Relaxed point defects in Sc5SiS4 (I4/m)

Each is one defect in a periodic cell, named by the atoms that it adds and removes. Nearby atoms may have rearranged, and its site needn't be the most stable one. Unless it was free, the lattice is the bulk crystal's, which may come from another functional.

One interstitial H atom (HS32Sc40Si8), relaxed in PBEsol with the lattice free:
81
Lattice="-8.2333 -8.2308 0.0011 0.0022 -8.2316 -10.3966 16.4747 -16.467 -20.7936" pbc="T T T"
Sc 7.432 -30.482 -28.602
S 11.533 -26.359 -28.598
Sc 6.591 -28.024 -26.004
S 9.065 -27.19 -26.002
S 10.717 -23.892 -26.004
Sc 13.168 -23.068 -26
Si 12.356 -20.601 -25.984
S 3.3 -26.354 -23.402
Sc 5.778 -25.537 -23.408
Si 8.243 -24.716 -23.404
Sc 10.71 -23.903 -23.402
Sc 7.43 -22.248 -23.404
S 9.88 -21.422 -23.404
Sc 12.359 -20.6 -23.392
S 14.834 -19.779 -23.404
S 2.467 -23.92 -20.795
Sc 4.914 -23.042 -20.814
S 7.419 -22.248 -20.804
Sc 9.889 -21.404 -20.802
Sc 6.625 -19.791 -20.815
S 9.076 -18.953 -20.805
Sc 11.555 -18.141 -20.8
S 13.996 -17.294 -20.804
Si 4.168 -20.508 -20.74
Sc -0.808 -22.248 -18.204
S 1.641 -21.424 -18.205
Sc 4.116 -20.611 -18.174
S 6.599 -19.78 -18.206
Sc 9.049 -18.955 -18.206
S 3.295 -18.125 -18.205
Sc 5.769 -17.295 -18.207
Si 8.237 -16.487 -18.204
Sc 10.708 -15.677 -18.209
S 13.181 -14.849 -18.205
Sc -1.645 -19.791 -15.607
S 0.827 -18.957 -15.607
Sc 3.312 -18.133 -15.61
S 5.762 -17.309 -15.608
Sc 8.237 -16.485 -15.606
S 2.479 -15.658 -15.605
Sc 4.933 -14.837 -15.617
S 7.416 -14.01 -15.607
Sc 9.886 -13.176 -15.608
Si 4.12 -12.368 -15.598
S -4.94 -18.119 -13.01
Sc -2.466 -17.291 -13.004
Si 0.001 -16.481 -13.006
Sc 2.47 -15.675 -13.003
S 4.958 -14.856 -13.026
Sc -0.822 -14.015 -13.01
S 1.626 -13.188 -13.026
Sc 4.121 -12.365 -12.992
S 6.599 -11.543 -13.013
Sc 9.049 -10.719 -13.009
H 3.555 -13.487 -11.26
S -5.762 -15.643 -10.407
Sc -3.302 -14.837 -10.406
S -0.806 -14.001 -10.407
Sc 1.682 -13.175 -10.417
Si -4.112 -12.369 -10.401
Sc -1.649 -11.556 -10.407
S 0.818 -10.727 -10.407
Sc 3.288 -9.869 -10.415
S 5.757 -9.076 -10.409
Sc 8.222 -8.26 -10.407
S -6.591 -13.19 -7.81
Sc -4.113 -12.364 -7.803
S -1.639 -11.546 -7.808
Sc 0.809 -10.72 -7.812
Sc -2.471 -9.067 -7.806
Si -0.001 -8.252 -7.808
Sc 2.467 -7.443 -7.811
S 4.94 -6.614 -7.812
Sc -4.925 -9.899 -5.208
S -2.476 -9.073 -5.208
Sc -0.001 -8.251 -5.209
S -0.824 -5.776 -5.212
Sc 1.647 -4.943 -5.219
S -3.296 -6.611 -2.609
Sc 0.807 -2.487 -2.608
Sc -0.002 -0.019 -0.011
